Relaxed structures from a DFT study of an O vacancy near the interface of GeO2 on Ge(001)

They can include metastable forms and reference structures, such as a clean host or a free molecule. Learned potentials proposed many of the starting structures, and made any amorphous part.

A reaction's end (Ge124H8O62), relaxed in r2SCAN:
194
Lattice="11.3532 0 0 0 11.3532 0 0.4811 -0.3806 28.5721" pbc="T T T"
O 4.992 4.836 0.117
H 4.342 9.275 0.059
O 5.777 0.594 0.576
O 3.154 2.828 0.829
O 8.571 8.231 0.792
H 11.15 5.423 1.019
Ge 7.208 1.375 1.304
Ge 2.019 7.424 1.286
Ge 9.751 9.478 1.316
Ge 1.962 1.649 1.443
Ge 4.274 4.027 1.52
Ge 10.179 4.355 1.517
Ge 3.853 9.158 1.484
Ge 7.446 7.112 1.66
Ge 0.188 8.395 2.655
Ge 3.048 11.172 2.702
Ge 8.591 11.19 2.651
Ge 0.172 2.746 2.756
Ge 5.914 2.787 2.831
Ge 2.936 5.63 2.754
Ge 5.727 8.351 2.86
Ge 8.74 5.59 3.018
Ge 10.065 1.257 4.09
Ge 1.52 9.873 4.149
Ge 4.487 1.249 4.155
Ge 1.546 4.19 4.197
Ge 7.18 9.856 4.173
Ge 7.26 4.164 4.316
Ge 4.393 6.901 4.28
Ge 10.213 7.04 4.264
Ge 3.019 2.716 5.534
Ge 8.706 2.683 5.604
Ge 2.959 8.415 5.583
Ge 8.675 8.451 5.569
Ge 0.11 11.248 5.59
Ge 5.813 5.538 5.713
Ge 0.198 5.578 5.688
Ge 5.85 11.25 5.662
Ge 1.57 1.322 6.97
Ge 10.103 4.129 7.034
Ge 7.272 7.017 7.013
Ge 4.401 9.812 7.021
Ge 10.068 9.836 7.046
Ge 7.286 1.3 7.062
Ge 4.397 4.091 7.069
Ge 1.607 6.995 7.078
Ge 2.978 -0.103 8.4
Ge 0.183 2.722 8.442
Ge 8.67 5.571 8.414
Ge 5.843 8.407 8.445
Ge 8.68 -0.11 8.497
Ge 5.849 2.701 8.468
Ge 3.012 5.553 8.486
Ge 0.146 8.401 8.453
Ge 7.267 4.164 9.844
Ge 1.593 9.822 9.837
Ge 4.395 1.285 9.852
Ge 10.131 1.308 9.887
Ge 1.581 4.127 9.896
Ge 4.454 6.975 9.886
Ge 10.076 6.966 9.864
Ge 7.244 9.818 9.898
Ge 0.205 -0.137 11.279
Ge 5.778 -0.13 11.286
Ge 3.019 2.705 11.307
Ge 8.708 2.777 11.252
Ge 5.854 5.536 11.3
Ge 11.496 5.553 11.284
Ge 3.023 8.423 11.266
Ge 8.668 8.381 11.302
Ge 7.205 1.379 12.576
Ge 1.592 6.99 12.643
Ge 1.631 1.242 12.728
Ge 4.426 4.138 12.739
Ge 10.111 4.146 12.75
Ge 7.244 6.956 12.727
Ge 10.141 9.796 12.683
Ge 4.389 9.82 12.776
Ge 8.637 -0.049 13.882
Ge 5.851 2.703 14.146
Ge 11.576 2.67 14.096
Ge 2.966 5.58 14.092
Ge 5.79 8.35 14.149
Ge 0.242 8.372 14.133
Ge 8.689 5.59 14.164
Ge 3.002 -0.129 14.286
Ge 7.334 9.839 15.304
Ge 10.069 1.226 15.377
Ge 1.643 4.091 15.513
Ge 7.269 4.143 15.555
Ge 10.196 6.945 15.569
Ge 4.279 6.998 15.617
Ge 4.532 1.248 15.672
Ge 1.576 9.755 15.74
Ge 9.182 8.927 16.572
Ge 10.903 10.746 16.728
Ge 8.945 2.861 16.785
Ge 11.366 5.244 16.899
Ge 5.647 5.429 16.866
Ge 6.059 11.108 16.892
Ge 3.349 3.014 16.96
O 10.097 4.081 17.303
Ge 2.986 8.382 17.297
O 4.513 4.236 17.552
H 6.947 0.601 17.802
O 6.411 6.436 18.132
H 0.59 5.605 18.249
O 8.424 8.816 18.188
O 8.44 2.164 18.341
O 10.809 0.142 18.352
O 2.539 2.465 18.44
Ge 4.755 9.703 18.391
O 2.141 7.418 18.606
O 4.026 11.083 19.229
O 10.726 7.492 19.309
O 6.83 3.997 19.622
Ge 6.413 7.193 19.702
Ge 9.241 8.375 19.666
O 5.59 8.74 19.654
O 1.151 9.743 19.688
Ge 8.302 3.041 19.839
Ge 0.997 8.003 19.81
Ge 11.108 10.783 19.911
Ge 2.669 2.908 20.128
O 9.746 3.964 20.128
O 3.931 4.093 20.341
O 8.007 7.417 20.435
O 9.768 9.812 20.526
O 1.222 3.754 20.584
Ge 5.568 4.434 20.779
Ge 4.049 0.184 20.907
O 5.633 6.185 20.929
O 11.487 0.737 20.965
O 2.873 1.461 21.089
O 8.099 1.952 21.188
O 5.638 0.821 21.25
Ge 11.009 3.887 21.33
O 1.248 7.593 21.49
H 7.115 10.135 21.624
O 3.719 10.072 21.788
Ge 6.624 1.949 22.135
O 10.882 5.435 22.079
H 7.673 9.999 22.098
O 5.968 3.577 22.251
O 10.685 2.748 22.606
Ge 11.221 1.091 22.656
Ge 0.388 6.756 22.783
Ge 4.565 9.339 23.147
O 10.039 -0.018 23.246
O 3.378 2.848 23.596
O 10.384 7.598 23.559
O 1.267 0.972 23.7
O 7.619 6.555 23.677
Ge 6.013 7.345 23.719
O 7.025 1.508 23.754
O 1.635 6.302 23.928
H 3.885 3.57 23.989
O 4.63 6.202 23.971
O 5.093 10.791 24.011
O 3.205 8.662 24.06
Ge 6.575 0.074 24.638
Ge 2.078 2.244 24.59
Ge 9.178 6.774 24.567
Ge 3.136 6.984 24.556
O 7.945 10.337 24.66
Ge 9.54 -0.281 24.911
O 0.97 3.563 24.867
O 10.009 5.291 25.046
O 5.997 8.303 25.221
O 10.502 9.78 25.556
H 9.524 0.975 25.756
Ge 11.196 4.347 25.935
O 2.791 1.521 26.014
O 8.719 7.643 26.031
O 6.38 0.659 26.274
O 3.05 6.757 26.291
Ge 7.081 8.028 26.547
O 1.704 10.176 26.5
O 10.339 3.038 26.746
Ge 11.52 9.458 26.911
O 11.767 7.739 26.967
Ge 2.648 0.158 27.082
O 0.817 5.119 27.181
O 6.373 6.622 27.296
Ge 1.705 6.631 27.433
O 6.918 9.465 27.542
O 4.185 10.775 27.481
Ge 5.927 10.933 27.561
O 8.101 4.365 27.65
Ge 9.347 3.239 28.191
Ge 6.934 5.421 28.444
O 10.782 9.95 28.427
O 1.765 0.669 28.504
O 8.601 1.663 28.505

A reaction's end (Ge124H8O62), relaxed in r2SCAN:
194
Lattice="11.3532 0 0 0 11.3532 0 0.4811 -0.3806 28.5721" pbc="T T T"
O 4.991 4.835 0.118
H 4.34 9.274 0.058
O 5.774 0.594 0.575
O 3.152 2.827 0.83
O 8.57 8.23 0.792
H 11.148 5.421 1.018
Ge 7.205 1.374 1.304
Ge 2.018 7.423 1.287
Ge 9.749 9.478 1.316
Ge 1.96 1.648 1.444
Ge 4.272 4.027 1.521
Ge 10.177 4.353 1.518
Ge 3.852 9.158 1.484
Ge 7.444 7.111 1.66
Ge 0.187 8.395 2.655
Ge 3.047 11.171 2.702
Ge 8.589 11.19 2.651
Ge 0.17 2.745 2.757
Ge 5.913 2.786 2.831
Ge 2.934 5.629 2.755
Ge 5.726 8.351 2.859
Ge 8.739 5.589 3.019
Ge 10.063 1.256 4.09
Ge 1.519 9.872 4.149
Ge 4.486 1.248 4.156
Ge 1.544 4.19 4.198
Ge 7.179 9.855 4.173
Ge 7.259 4.163 4.316
Ge 4.391 6.901 4.28
Ge 10.212 7.039 4.264
Ge 3.017 2.716 5.534
Ge 8.704 2.683 5.604
Ge 2.957 8.415 5.584
Ge 8.673 8.45 5.569
Ge 0.108 11.248 5.59
Ge 5.811 5.537 5.713
Ge 0.196 5.578 5.688
Ge 5.848 11.249 5.663
Ge 1.568 1.322 6.97
Ge 10.101 4.128 7.035
Ge 7.27 7.017 7.013
Ge 4.399 9.812 7.021
Ge 10.066 9.836 7.046
Ge 7.284 1.3 7.062
Ge 4.395 4.091 7.068
Ge 1.605 6.995 7.078
Ge 2.976 -0.103 8.4
Ge 0.181 2.722 8.442
Ge 8.668 5.571 8.414
Ge 5.841 8.407 8.445
Ge 8.678 -0.11 8.497
Ge 5.847 2.701 8.468
Ge 3.01 5.553 8.486
Ge 0.144 8.401 8.453
Ge 7.265 4.164 9.844
Ge 1.591 9.822 9.837
Ge 4.393 1.285 9.852
Ge 10.128 1.308 9.887
Ge 1.579 4.127 9.896
Ge 4.452 6.975 9.886
Ge 10.074 6.966 9.864
Ge 7.241 9.818 9.898
Ge 0.203 -0.137 11.279
Ge 5.776 -0.13 11.286
Ge 3.017 2.704 11.307
Ge 8.706 2.777 11.252
Ge 5.852 5.536 11.3
Ge 11.494 5.553 11.284
Ge 3.021 8.423 11.266
Ge 8.666 8.381 11.302
Ge 7.202 1.379 12.577
Ge 1.589 6.99 12.643
Ge 1.629 1.242 12.728
Ge 4.423 4.138 12.739
Ge 10.109 4.146 12.749
Ge 7.242 6.956 12.727
Ge 10.139 9.796 12.683
Ge 4.387 9.82 12.776
Ge 8.634 -0.049 13.882
Ge 5.848 2.703 14.146
Ge 11.574 2.67 14.095
Ge 2.963 5.58 14.092
Ge 5.788 8.349 14.149
Ge 0.241 8.373 14.133
Ge 8.688 5.59 14.164
Ge 3 -0.13 14.286
Ge 7.331 9.839 15.303
Ge 10.067 1.225 15.376
Ge 1.641 4.09 15.513
Ge 7.266 4.144 15.554
Ge 10.194 6.946 15.57
Ge 4.277 6.998 15.617
Ge 4.529 1.248 15.673
Ge 1.575 9.755 15.741
Ge 9.18 8.928 16.571
Ge 10.902 10.747 16.728
Ge 8.942 2.86 16.783
Ge 11.363 5.244 16.899
Ge 5.644 5.429 16.866
Ge 6.057 11.108 16.892
Ge 3.347 3.014 16.961
O 10.089 4.084 17.3
Ge 2.984 8.38 17.298
O 4.513 4.233 17.551
H 6.946 0.599 17.801
O 6.403 6.441 18.131
H 0.586 5.601 18.25
O 8.422 8.818 18.188
O 8.436 2.164 18.339
O 10.81 0.143 18.352
O 2.537 2.467 18.442
Ge 4.753 9.702 18.392
O 2.139 7.414 18.605
O 4.024 11.083 19.229
O 10.723 7.49 19.307
O 6.838 4.005 19.625
Ge 6.411 7.194 19.703
Ge 9.24 8.376 19.665
O 5.588 8.741 19.657
O 1.151 9.74 19.683
Ge 8.306 3.042 19.837
Ge 0.994 8 19.808
Ge 11.11 10.782 19.909
Ge 2.673 2.909 20.129
O 9.756 3.957 20.123
O 3.938 4.09 20.338
O 8.006 7.417 20.435
O 9.769 9.811 20.525
O 1.229 3.757 20.592
Ge 5.573 4.435 20.78
Ge 4.051 0.184 20.907
O 5.633 6.186 20.932
O 11.493 0.733 20.966
O 2.877 1.462 21.091
O 5.641 0.819 21.247
O 8.102 1.951 21.185
Ge 11.013 3.885 21.331
O 1.243 7.592 21.489
H 7.12 10.133 21.628
O 3.718 10.072 21.788
Ge 6.628 1.947 22.133
O 10.88 5.433 22.081
H 7.689 10.015 22.093
O 5.971 3.574 22.251
O 10.685 2.744 22.605
Ge 11.223 1.087 22.655
Ge 0.385 6.755 22.783
Ge 4.565 9.339 23.147
O 10.04 -0.022 23.244
O 3.376 2.849 23.598
O 10.38 7.597 23.559
O 1.268 0.971 23.701
O 7.616 6.553 23.677
Ge 6.011 7.344 23.72
O 7.029 1.505 23.752
O 1.632 6.303 23.928
H 3.881 3.572 23.991
O 4.627 6.202 23.971
O 5.094 10.791 24.01
O 3.204 8.662 24.061
Ge 6.576 0.073 24.637
Ge 2.076 2.244 24.591
Ge 9.175 6.773 24.568
Ge 3.134 6.984 24.556
O 7.946 10.336 24.661
Ge 9.542 -0.282 24.91
O 0.966 3.562 24.866
O 10.006 5.29 25.046
O 5.996 8.302 25.221
O 10.5 9.776 25.556
H 9.53 0.976 25.751
Ge 11.194 4.346 25.935
O 2.788 1.522 26.016
O 8.716 7.641 26.033
O 6.379 0.658 26.273
O 3.049 6.757 26.291
Ge 7.079 8.027 26.548
O 1.702 10.177 26.499
O 10.338 3.038 26.747
Ge 11.518 9.458 26.912
O 11.766 7.738 26.969
Ge 2.646 0.158 27.082
O 0.815 5.118 27.18
O 6.37 6.622 27.298
Ge 1.703 6.63 27.433
O 6.917 9.465 27.542
O 4.183 10.773 27.479
Ge 5.925 10.933 27.56
O 8.099 4.364 27.651
Ge 9.345 3.238 28.192
Ge 6.932 5.42 28.444
O 10.781 9.95 28.427
O 1.764 0.666 28.506
O 8.599 1.661 28.505

A reaction's end (Ge124H8O62), relaxed in r2SCAN:
194
Lattice="11.3532 0 0 0 11.3532 0 0.4811 -0.3806 28.5721" pbc="T T T"
O 5.034 4.862 0.062
H 4.412 9.241 0.081
O 5.884 0.429 0.617
O 3.177 2.853 0.791
O 8.57 8.268 0.795
H 11.108 5.463 1.032
Ge 7.23 1.366 1.32
Ge 2.051 7.489 1.307
Ge 9.765 9.497 1.309
Ge 1.966 1.688 1.403
Ge 4.297 4.065 1.466
Ge 3.883 9.201 1.497
Ge 10.163 4.392 1.569
Ge 7.424 7.138 1.608
Ge 2.959 5.66 2.728
Ge 0.194 8.424 2.657
Ge 3.045 11.214 2.683
Ge 8.63 11.216 2.664
Ge 0.189 2.78 2.752
Ge 5.909 2.806 2.801
Ge 5.739 8.374 2.864
Ge 8.7 5.634 3.019
Ge 4.48 1.285 4.14
Ge 10.086 1.291 4.095
Ge 1.522 9.91 4.14
Ge 1.562 4.227 4.181
Ge 7.195 9.882 4.167
Ge 7.244 4.182 4.305
Ge 4.399 6.924 4.276
Ge 10.197 7.073 4.254
Ge 3.019 2.75 5.526
Ge 5.844 -0.074 5.643
Ge 8.702 2.712 5.594
Ge 2.955 8.443 5.57
Ge 8.673 8.483 5.572
Ge 0.116 11.277 5.594
Ge 0.19 5.606 5.666
Ge 5.805 5.556 5.71
Ge 7.274 1.331 7.049
Ge 1.568 1.359 6.964
Ge 10.095 4.162 7.022
Ge 7.263 7.043 7.002
Ge 4.392 9.845 7.007
Ge 10.061 9.87 7.044
Ge 4.385 4.121 7.067
Ge 1.591 7.028 7.062
Ge 2.967 -0.071 8.393
Ge 0.171 2.752 8.431
Ge 8.658 5.602 8.406
Ge 5.829 8.436 8.429
Ge 11.485 8.43 8.446
Ge 8.663 -0.081 8.488
Ge 5.835 2.73 8.461
Ge 2.992 5.584 8.474
Ge 4.379 1.317 9.847
Ge 7.249 4.198 9.835
Ge 1.57 9.858 9.828
Ge 10.113 1.341 9.871
Ge 1.562 4.16 9.888
Ge 4.431 7.011 9.868
Ge 10.055 7.001 9.86
Ge 7.223 9.845 9.888
Ge 8.688 2.803 11.235
Ge 3 8.459 11.249
Ge 5.756 -0.106 11.275
Ge 11.524 -0.109 11.273
Ge 2.997 2.735 11.302
Ge 5.829 5.576 11.284
Ge 11.471 5.583 11.272
Ge 8.643 8.415 11.302
Ge 7.192 1.397 12.557
Ge 1.559 7.035 12.619
Ge 1.6 1.27 12.716
Ge 4.404 4.179 12.727
Ge 10.082 4.172 12.731
Ge 7.207 6.994 12.726
Ge 10.102 9.837 12.695
Ge 4.358 9.852 12.766
Ge 8.592 -0.016 13.915
Ge 5.844 2.73 14.108
Ge 11.537 2.692 14.079
Ge 2.93 5.631 14.063
Ge 8.652 5.609 14.141
Ge 11.563 8.405 14.124
Ge 5.752 8.393 14.153
Ge 2.959 -0.108 14.275
Ge 7.266 9.885 15.349
Ge 10.042 1.264 15.399
Ge 1.591 4.146 15.465
Ge 7.254 4.149 15.54
Ge 10.146 6.974 15.539
Ge 4.5 1.297 15.614
Ge 4.224 7.045 15.607
Ge 1.528 9.781 15.75
Ge 9.129 8.938 16.574
Ge 10.845 10.758 16.74
Ge 8.944 2.908 16.825
Ge 5.613 5.453 16.787
Ge 5.973 -0.167 16.921
Ge 3.319 3.07 16.86
Ge 11.329 5.294 16.875
Ge 2.929 8.417 17.326
O 10.094 4.123 17.371
O 4.456 4.294 17.515
H 6.877 0.69 17.806
O 6.486 6.469 17.979
H 0.608 5.719 18.178
O 8.416 8.776 18.202
O 2.524 2.406 18.298
O 10.698 0.111 18.376
O 8.465 2.18 18.377
Ge 4.662 9.78 18.429
O 2.105 7.468 18.659
O 10.694 7.448 19.415
O 3.859 11.018 19.396
O 6.622 3.881 19.472
Ge 6.36 7.203 19.554
O 5.577 8.768 19.583
Ge 9.19 8.323 19.699
O 1.042 9.756 19.738
Ge 8.138 3.045 19.852
Ge 0.959 8.015 19.885
Ge 10.976 10.765 19.945
Ge 2.451 2.944 19.953
O 0.911 3.713 20.189
O 3.68 4.133 20.282
O 9.449 4.1 20.297
O 7.91 7.365 20.404
Ge 5.359 4.426 20.577
O 5.402 6.169 20.599
O 9.648 9.78 20.568
Ge 3.787 0.293 21.014
O 11.328 0.748 20.967
O 2.619 1.579 21.014
O 7.884 1.947 21.187
Ge 10.899 3.929 21.258
O 5.408 0.831 21.408
O 1.277 7.652 21.565
O 11.007 5.462 22.025
O 5.808 3.69 22.115
Ge 6.419 2.036 22.152
O 3.281 10.47 22.179
H 6.416 7.042 22.359
H 5.518 8.997 22.392
O 10.765 2.82 22.595
Ge 11.195 1.133 22.663
Ge 0.504 6.713 22.851
Ge 4.423 9.621 23.222
O 9.96 0.112 23.297
O 3.473 2.699 23.557
O 1.237 0.94 23.701
O 10.497 7.459 23.712
O 6.821 1.669 23.794
Ge 6.343 6.683 23.805
H 3.873 3.528 23.853
O 1.816 6.21 23.904
O 4.732 5.938 24.127
O 3.358 8.544 24.084
O 7.885 5.882 24.195
O 5 10.82 24.376
Ge 2.173 2.132 24.571
Ge 3.302 6.882 24.594
Ge 6.516 0.232 24.733
O 7.894 10.501 24.696
Ge 9.396 6.588 24.808
O 6.272 8.119 24.846
Ge 9.526 -0.212 24.965
O 1.179 3.492 24.998
O 10.348 5.23 25.3
O 10.538 9.832 25.519
H 9.567 1.001 25.869
O 2.902 1.359 25.95
Ge 11.47 4.227 26.149
O 8.844 7.678 26.089
O 3.15 6.796 26.337
O 6.392 0.783 26.393
Ge 7.132 8.009 26.369
O 1.752 10.066 26.563
O 10.53 2.962 26.926
O 11.79 7.668 26.925
Ge 11.517 9.397 26.877
Ge 2.663 0.089 27.099
O 6.417 6.595 27.122
O 1.097 5.052 27.346
O 6.825 9.43 27.33
Ge 1.805 6.671 27.472
O 8.177 4.374 27.617
O 4.196 10.777 27.604
Ge 5.935 10.936 27.569
Ge 9.379 3.239 28.243
Ge 6.969 5.451 28.34
O 10.786 9.911 28.387
O 1.759 0.704 28.468
O 8.595 1.675 28.515

A reaction's end (Ge124H6O62), relaxed in r2SCAN:
192
Lattice="11.3532 0 0 0 11.3532 0 0.4811 -0.3806 28.5721" pbc="T T T"
O 4.986 4.833 0.119
H 4.336 9.278 0.06
O 5.768 0.588 0.568
O 3.149 2.825 0.83
O 8.571 8.228 0.789
H 11.142 5.418 1.014
Ge 7.198 1.369 1.3
Ge 2.015 7.425 1.285
Ge 9.749 9.477 1.315
Ge 1.959 1.646 1.445
Ge 4.268 4.025 1.522
Ge 10.172 4.351 1.518
Ge 3.849 9.16 1.486
Ge 7.442 7.111 1.657
Ge 8.585 11.188 2.648
Ge 0.184 8.393 2.656
Ge 3.043 11.172 2.706
Ge 0.166 2.744 2.756
Ge 5.909 2.783 2.829
Ge 2.93 5.629 2.754
Ge 5.724 8.35 2.858
Ge 8.735 5.589 3.018
Ge 10.058 1.256 4.088
Ge 4.482 1.249 4.158
Ge 1.539 4.19 4.197
Ge 1.515 9.872 4.15
Ge 7.175 9.855 4.173
Ge 7.254 4.163 4.314
Ge 4.388 6.901 4.279
Ge 10.208 7.039 4.264
Ge 3.013 2.717 5.535
Ge 8.7 2.683 5.603
Ge 2.953 8.415 5.584
Ge 8.669 8.45 5.569
Ge 0.103 11.248 5.59
Ge 5.807 5.537 5.712
Ge 0.191 5.577 5.688
Ge 5.845 11.249 5.663
Ge 1.562 1.323 6.97
Ge 10.095 4.129 7.035
Ge 7.265 7.018 7.013
Ge 4.395 9.813 7.021
Ge 10.062 9.837 7.047
Ge 7.28 1.301 7.062
Ge 4.391 4.092 7.069
Ge 1.601 6.996 7.078
Ge 2.971 -0.102 8.4
Ge 0.176 2.723 8.443
Ge 8.663 5.572 8.414
Ge 5.835 8.408 8.446
Ge 8.674 -0.109 8.498
Ge 5.842 2.702 8.469
Ge 3.005 5.554 8.486
Ge 11.493 8.402 8.453
Ge 7.26 4.166 9.845
Ge 1.586 9.824 9.838
Ge 4.387 1.287 9.852
Ge 10.123 1.31 9.888
Ge 1.573 4.13 9.897
Ge 4.446 6.977 9.887
Ge 10.069 6.968 9.865
Ge 7.236 9.82 9.899
Ge 0.197 -0.134 11.28
Ge 5.77 -0.128 11.287
Ge 3.011 2.707 11.308
Ge 8.7 2.78 11.253
Ge 5.846 5.538 11.302
Ge 11.489 5.556 11.285
Ge 3.015 8.424 11.268
Ge 8.66 8.384 11.302
Ge 7.196 1.383 12.577
Ge 1.584 6.993 12.646
Ge 1.623 1.246 12.729
Ge 4.416 4.141 12.742
Ge 7.236 6.959 12.729
Ge 10.132 9.799 12.683
Ge 10.104 4.15 12.751
Ge 4.381 9.822 12.777
Ge 8.628 -0.046 13.881
Ge 5.841 2.708 14.148
Ge 11.569 2.675 14.098
Ge 2.958 5.584 14.097
Ge 11.586 8.377 14.134
Ge 8.683 5.595 14.165
Ge 5.782 8.352 14.151
Ge 2.993 -0.127 14.285
Ge 7.326 9.843 15.303
Ge 10.059 1.23 15.375
Ge 1.633 4.095 15.52
Ge 7.258 4.151 15.555
Ge 4.269 7.005 15.623
Ge 10.187 6.952 15.573
Ge 4.522 1.249 15.672
Ge 1.564 9.762 15.74
Ge 9.173 8.934 16.576
Ge 10.894 10.755 16.732
Ge 8.932 2.864 16.78
Ge 11.353 5.249 16.905
Ge 5.64 5.437 16.871
Ge 6.049 11.108 16.892
Ge 3.341 3.014 16.962
O 10.078 4.089 17.297
Ge 2.968 8.389 17.299
O 4.513 4.23 17.545
H 6.936 0.599 17.804
O 6.397 6.44 18.147
O 8.406 8.821 18.188
O 8.431 2.168 18.338
H 0.567 5.606 18.259
O 10.808 0.161 18.352
O 2.537 2.467 18.447
Ge 4.741 9.706 18.392
O 2.115 7.422 18.601
O 4.027 11.093 19.233
O 10.699 7.508 19.327
O 6.848 4.014 19.629
Ge 6.399 7.203 19.714
Ge 9.22 8.405 19.675
O 5.559 8.739 19.662
O 1.13 9.746 19.684
Ge 8.313 3.046 19.836
Ge 0.977 8.008 19.811
Ge 11.098 10.8 19.912
Ge 2.687 2.916 20.131
O 9.771 3.951 20.119
O 3.941 4.115 20.313
O 7.984 7.462 20.458
O 9.736 9.854 20.522
O 1.242 3.753 20.609
Ge 5.575 4.438 20.777
Ge 4.074 0.177 20.915
O 5.643 6.187 20.95
O 11.524 0.744 20.963
O 2.938 1.488 21.109
O 8.108 1.956 21.184
O 5.689 0.732 21.289
Ge 11.02 3.882 21.335
O 1.24 7.594 21.488
O 3.699 10.074 21.794
Ge 6.634 1.932 22.128
O 10.881 5.431 22.08
O 5.946 3.546 22.235
O 10.688 2.741 22.608
Ge 11.251 1.092 22.655
Ge 0.387 6.753 22.783
Ge 4.56 9.345 23.146
O 10.083 -0.039 23.231
O 3.394 2.879 23.617
O 10.385 7.594 23.562
O 1.301 0.987 23.692
O 7.619 6.548 23.672
Ge 6.018 7.345 23.71
O 7.029 1.515 23.757
O 1.638 6.299 23.922
H 3.905 3.591 24.02
O 4.634 6.202 23.96
O 5.085 10.793 24.017
O 3.209 8.659 24.063
Ge 6.577 0.073 24.627
Ge 2.092 2.26 24.597
Ge 9.176 6.769 24.566
Ge 3.14 6.979 24.552
O 7.941 10.33 24.595
Ge 9.534 -0.293 24.88
O 0.965 3.564 24.869
O 10.003 5.285 25.043
O 5.997 8.299 25.214
O 10.468 9.769 25.566
H 9.501 0.97 25.715
Ge 11.191 4.345 25.937
O 2.799 1.54 26.027
O 8.712 7.63 26.033
O 6.4 0.644 26.269
O 3.054 6.744 26.286
Ge 7.075 8.017 26.543
O 1.681 10.21 26.468
O 10.337 3.036 26.75
Ge 11.514 9.467 26.904
O 11.78 7.75 26.952
Ge 2.647 0.164 27.076
O 0.807 5.126 27.182
O 6.362 6.615 27.294
Ge 1.705 6.633 27.427
O 6.915 9.455 27.537
O 4.182 10.766 27.458
Ge 5.924 10.924 27.553
O 8.095 4.359 27.651
Ge 9.341 3.234 28.192
Ge 6.928 5.417 28.443
O 10.791 9.947 28.43
O 1.769 0.655 28.508
O 8.595 1.657 28.504
